Relaxed surfaces of TbOBr (R-3m)

Miller indices refer to the conventional cell with roughly a = 3.8 Å, c = 29.3 Å. A slab's termination, or an adsorbate's site, needn't be the most stable one. Unless it was free, the lattice is the bulk crystal's, which may come from another functional.

A (0001) slab (2 Br, 2 O and 2 Tb atoms), relaxed in r2SCAN+rVV10:
6
Lattice="3.7289 0 0 -1.8644 3.2293 0 0 0 22.6708" pbc="T T F"
Br 0 0 7.707
Tb 1.864 1.076 9.81
O 0 0 10.556
O 1.864 1.076 12.115
Tb 0 0 12.861
Br 1.864 1.076 14.964

A (0001) slab (4 Br, 4 O and 4 Tb atoms), relaxed in r2SCAN+rVV10 with the first 8 atoms held:
12
Lattice="3.7289 0 0 -1.8644 3.2293 0 0 0 33.2015" pbc="T T F"
O 0 0 10.549
O 1.864 1.076 12.122
Tb 0 0 12.872
Br 1.864 1.076 14.981
Br 0 2.153 18.221
Tb 0 0 20.33
O 0 2.153 21.079
O 0 0 22.653
Br 0 0 7.703
Tb 1.864 1.076 9.807
Tb 0 2.153 23.395
Br 0 0 25.498
